Relaxed surfaces of ZnNLiCa2 (P4/mmm)

Miller indices refer to the conventional cell with roughly a = 5.0 Å, c = 4.0 Å. A slab's termination, or an adsorbate's site, needn't be the most stable one. Unless it was free, the lattice is the bulk crystal's, which may come from another functional.

A (111) slab (16 Ca, 8 Li, 8 N and 8 Zn atoms), relaxed in r2SCAN with the first 20 atoms held:
40
Lattice="6.9096 0 0 0 10.7464 0 0 0 24.2811" pbc="T T F"
Li 0 0.931 10.156
Zn 3.455 0.931 10.156
Ca 1.727 3.617 10.156
Ca 5.182 3.617 10.156
Zn 0 6.304 10.156
Li 3.455 6.304 10.156
Ca 1.727 8.99 10.156
Ca 5.182 8.99 10.156
N 0 2.506 11.479
N 3.455 7.88 11.479
Ca 1.727 1.396 12.802
Ca 5.182 1.396 12.802
Li 0 4.082 12.802
Zn 3.455 4.082 12.802
Ca 1.727 6.769 12.802
Ca 5.182 6.769 12.802
Zn 0 9.456 12.802
Li 3.455 9.456 12.802
N 3.455 0.285 14.125
N 0 5.658 14.125
Zn 0 3.219 7.471
Zn 3.455 8.592 7.471
Ca 1.655 0.43 7.598
Ca 5.255 0.43 7.598
Ca 1.8 5.804 7.598
Ca 5.11 5.804 7.598
Li 3.455 3.201 7.733
Li 0 8.575 7.733
N 3.455 4.809 8.734
N 0 10.182 8.734
N 3.455 3.518 14.538
N 0 8.891 14.538
Li 3.455 1.818 15.251
Li 0 7.191 15.251
Ca 1.669 4.564 15.452
Ca 5.241 4.564 15.452
Ca 1.786 9.937 15.452
Ca 5.124 9.937 15.452
Zn 0 1.869 15.675
Zn 3.455 7.242 15.675

A (221) slab (16 Ca, 8 Li, 8 N and 8 Zn atoms, net moment 2.4 μB), relaxed in r2SCAN with the first 13 atoms held:
40
Lattice="6.9096 0 0 3.4548 8.9263 0 0 0 27.7622" pbc="T T F"
N 6.91 4.355 12.288
Ca 5.182 8.818 12.288
Ca 8.637 8.818 12.288
Zn 3.455 6.252 13.085
Li 6.91 6.252 13.085
Ca 1.727 3.686 13.881
Ca 5.182 3.686 13.881
N 6.91 8.149 13.881
Li 3.455 1.12 14.678
Zn 6.91 1.12 14.678
N 3.455 3.018 15.474
Ca 5.182 7.481 15.474
Ca 8.637 7.481 15.474
Ca 5.123 6.439 7.677
Ca 8.696 6.439 7.677
Zn 6.91 3.859 8.263
Li 3.455 3.958 8.531
N 3.455 5.813 8.99
Ca 1.615 1.156 9.168
Ca 5.294 1.156 9.168
Zn 6.91 7.656 9.803
Li 3.455 7.538 10.071
N 6.91 0.57 10.638
Ca 5.225 5.025 10.748
Ca 8.595 5.025 10.748
Zn 3.455 2.48 11.261
Li 6.91 2.434 11.587
Li 3.455 4.82 16.133
Zn 6.91 4.771 16.274
N 6.91 0.539 16.423
Ca 1.673 2.185 17.034
Ca 5.236 2.185 17.034
N 3.455 6.294 17.341
Li 3.455 8.201 17.848
N 6.91 3.904 18.016
Zn 6.91 8.468 18.289
Ca 5.195 5.572 18.605
Ca 8.624 5.572 18.605
Zn 3.455 1.796 19.507
Li 6.91 2.801 19.589

A (211) slab (24 Ca, 12 Li, 12 N and 12 Zn atoms), relaxed in r2SCAN with the first 20 atoms held:
60
Lattice="9.5716 0 0 -2.494 10.6366 0 0 0 25.6343" pbc="T T F"
Zn 1.045 2.489 11.37
Ca 2.814 5.148 11.37
N 7.6 5.148 11.37
Zn 4.584 7.808 11.37
N 1.567 10.467 11.37
Ca 6.353 10.467 11.37
Li 5.831 0.245 12.335
Ca 7.6 2.904 12.335
Li -0.202 5.563 12.335
Ca 1.567 8.222 12.335
Ca 2.814 0.66 13.3
N 7.6 0.66 13.3
Zn 4.584 3.319 13.3
N 1.567 5.978 13.3
Ca 6.353 5.978 13.3
Zn -1.449 8.637 13.3
Li -0.202 1.075 14.265
Ca 1.567 3.734 14.265
Li 3.337 6.393 14.265
Ca 5.106 9.052 14.265
Zn 4.991 1.034 7.529
Zn -1.042 6.353 7.529
Ca 5.898 3.992 7.577
Ca -0.135 9.311 7.577
Ca 0.813 1.562 8.462
Ca 4.352 6.88 8.462
Li 2.701 4.304 8.57
Li 6.24 9.622 8.57
Zn 7.12 1.665 9.023
Zn 1.088 6.983 9.023
N 4.505 4.713 9.164
N -1.528 10.031 9.164
Ca -0.529 4.392 9.671
Ca 3.01 9.71 9.671
N 1.695 3.255 9.799
N 5.234 8.573 9.799
Ca 3.997 2.24 10.232
Ca 7.536 7.558 10.232
Li 5.916 4.793 10.491
Li -0.117 10.111 10.491
Ca 6.319 1.475 15.135
Ca 0.286 6.793 15.135
N 1.549 1.491 15.347
N 5.088 6.809 15.347
Zn 8.107 4.144 15.596
Zn 2.074 9.463 15.596
Li 3.38 1.862 16.045
Li 6.918 7.18 16.045
Ca 4.915 4.51 16.223
Ca -1.118 9.828 16.223
N 5.093 2.271 16.966
N -0.94 7.589 16.966
Ca 0.53 2.382 17.151
Ca 4.069 7.701 17.151
Zn 1.85 5.295 17.318
Zn 5.388 10.614 17.318
Li 6.755 2.776 17.766
Li 0.722 8.094 17.766
Ca 4.882 0.551 18.259
Ca -1.15 5.869 18.259
